Relaxed structures from a DFT study of one Bi atom on free-standing monolayer h-BN with a single B vacancy

They can include metastable forms and reference structures, such as a clean host or a free molecule. Learned potentials proposed many of the starting structures, and made any amorphous part.

A slab (B35BiN36), relaxed in r2SCAN+rVV10:
72
Lattice="14.9964 0 0 -7.4982 12.9873 0 0 0 14" pbc="T T F"
N -1.253 7.936 5.825
N 1.249 7.936 5.826
B -0.002 8.658 5.816
N -0.002 10.103 5.826
B 7.496 0.003 5.947
N -2.504 5.772 5.926
N -0.002 5.77 5.904
N 2.501 5.772 5.926
B -1.253 6.492 5.875
B 1.249 6.492 5.875
B 3.749 6.493 5.947
B 11.243 6.492 5.946
N -3.753 7.934 5.928
N 3.749 7.934 5.93
B -2.504 8.658 5.876
B 2.5 8.658 5.879
N -2.504 10.103 5.907
N 2.5 10.103 5.91
B -1.253 10.825 5.877
B 1.249 10.825 5.879
N -1.25 12.269 5.928
N 1.247 12.269 5.93
N 7.496 1.445 6.008
N 4.998 5.772 6.008
N 9.994 5.771 6.008
B 5.004 0.002 6.055
B 9.989 0.002 6.059
N 4.995 1.444 6.126
N 9.997 1.444 6.13
B 6.245 2.165 6.057
B 8.748 2.165 6.059
N 3.748 3.606 6.125
N 6.247 3.608 6.064
N 8.746 3.608 6.065
N 11.245 3.606 6.128
B -0.002 4.333 6.066
B 2.503 4.334 6.054
B 4.997 4.327 6.057
B 7.496 4.329 6.056
B 9.996 4.327 6.058
B 12.49 4.334 6.055
N 7.496 5.772 6.066
B 6.248 6.495 6.06
B 8.745 6.495 6.059
N 6.249 7.938 6.131
N 8.744 7.938 6.13
B 4.995 8.651 6.06
B 9.997 8.651 6.058
B -3.748 10.821 6.069
B 3.744 10.821 6.073
N -1.261 3.622 6.151
N 1.257 3.622 6.15
N -4.993 10.086 6.155
N 4.989 10.086 6.159
N -3.734 12.267 6.153
N 3.73 12.267 6.158
B 3.744 2.163 6.258
B 11.248 2.163 6.261
B 7.496 8.662 6.264
N 2.508 1.449 6.537
N 12.485 1.449 6.541
B -1.263 2.227 6.541
B 1.259 2.227 6.539
N 7.496 10.089 6.543
B -6.202 10.782 6.544
B 6.199 10.782 6.546
B -4.942 12.966 6.541
B 4.938 12.966 6.545
N -0.002 1.677 6.921
N -6.048 12.15 6.924
N 6.045 12.15 6.927
Bi 0 0.002 8.184
